Relaxed crystal structures

Ga2SnI8 (C2/m), relaxed in r2SCAN+rVV10:
{"group": "C2/m", "cell": {"a": 13.687, "b": 10.062, "c": 7.014, "beta": 97.37}, "sites": [["Ga", "4i", 0.2006, 0, 0.6554], ["Sn", "2a", 0, 0, 0], ["I", "4i", 0.1981, 0, 0.2869], ["I", "4i", 0.3797, 0, 0.7961], ["I", "8j", 0.1057, 0.206, 0.7545]]}

Al2GeI8 (C2/m), relaxed in r2SCAN+rVV10:
{"group": "C2/m", "cell": {"a": 14.679, "b": 8.706, "c": 6.893, "beta": 92.47}, "sites": [["Al", "4i", 0.1745, 0, 0.6225], ["Ge", "2a", 0, 0, 0], ["I", "4i", 0.1751, 0, 0.2511], ["I", "4i", 0.3379, 0, 0.7422], ["I", "8j", 0.0868, 0.2336, 0.7496]]}

Ga2SnI8 (C2/m), no spin, relaxed in r2SCAN+rVV10:
{"group": "C2/m", "cell": {"a": 15.126, "b": 8.658, "c": 7.041, "beta": 93.04}, "sites": [["Ga", "4i", 0.1769, 0, 0.6227], ["Sn", "2a", 0, 0, 0], ["I", "4i", 0.1802, 0, 0.2577], ["I", "4i", 0.3341, 0, 0.7589], ["I", "8j", 0.0905, 0.24, 0.7347]]}

In2SiI8 (C2/m), relaxed in r2SCAN+rVV10:
{"group": "C2/m", "cell": {"a": 15.011, "b": 8.579, "c": 7.006, "beta": 90.86}, "sites": [["In", "4i", 0.1702, 0, 0.6078], ["Si", "2a", 0, 0, 0], ["I", "4i", 0.1736, 0, 0.2162], ["I", "4i", 0.3407, 0, 0.7298], ["I", "8j", 0.0748, 0.2472, 0.7576]]}

Ga2SiI8 (C2/m), relaxed in r2SCAN+rVV10:
{"group": "C2/m", "cell": {"a": 12.85, "b": 10.294, "c": 6.762, "beta": 94.2}, "sites": [["Ga", "4i", 0.1994, 0, 0.6461], ["Si", "2a", 0, 0, 0], ["I", "4i", 0.1951, 0, 0.2646], ["I", "4i", 0.389, 0, 0.7702], ["I", "8j", 0.0981, 0.199, 0.7668]]}

CaIn2I8 (C2/m), relaxed in r2SCAN+rVV10:
{"group": "C2/m", "cell": {"a": 15.266, "b": 8.699, "c": 7.171, "beta": 92.75}, "sites": [["In", "4i", 0.1771, 0, 0.6142], ["Ca", "2a", 0, 0, 0], ["I", "4i", 0.1811, 0, 0.2316], ["I", "4i", 0.344, 0, 0.7511], ["I", "8j", 0.082, 0.2461, 0.7439]]}

In2SnI8 (C2/m), relaxed in r2SCAN+rVV10:
{"group": "C2/m", "cell": {"a": 15.349, "b": 8.672, "c": 7.186, "beta": 92.52}, "sites": [["In", "4i", 0.1777, 0, 0.6153], ["Sn", "2a", 0, 0, 0], ["I", "4i", 0.1822, 0, 0.2332], ["I", "4i", 0.3433, 0, 0.7535], ["I", "8j", 0.0834, 0.2497, 0.7393]]}

Ga2GeI8 (C2/m), relaxed in r2SCAN+rVV10:
{"group": "C2/m", "cell": {"a": 13.063, "b": 10.218, "c": 6.811, "beta": 95.07}, "sites": [["Ga", "4i", 0.1991, 0, 0.6477], ["Ge", "2a", 0, 0, 0], ["I", "4i", 0.196, 0, 0.2689], ["I", "4i", 0.386, 0, 0.7761], ["I", "8j", 0.0998, 0.201, 0.7635]]}

In2GeI8 (C2/m), relaxed in r2SCAN+rVV10:
{"group": "C2/m", "cell": {"a": 15.064, "b": 8.605, "c": 7.043, "beta": 91.35}, "sites": [["In", "4i", 0.1717, 0, 0.6087], ["Ge", "2a", 0, 0, 0], ["I", "4i", 0.1761, 0, 0.2192], ["I", "4i", 0.3414, 0, 0.7347], ["I", "8j", 0.0767, 0.2475, 0.7532]]}

Al2SnI8 (C2/m), relaxed in r2SCAN+rVV10:
{"group": "C2/m", "cell": {"a": 15.127, "b": 8.703, "c": 7.063, "beta": 93.8}, "sites": [["Al", "4i", 0.1781, 0, 0.6251], ["Sn", "2a", 0, 0, 0], ["I", "4i", 0.18, 0, 0.2627], ["I", "4i", 0.3358, 0, 0.7577], ["I", "8j", 0.0924, 0.2364, 0.7359]]}
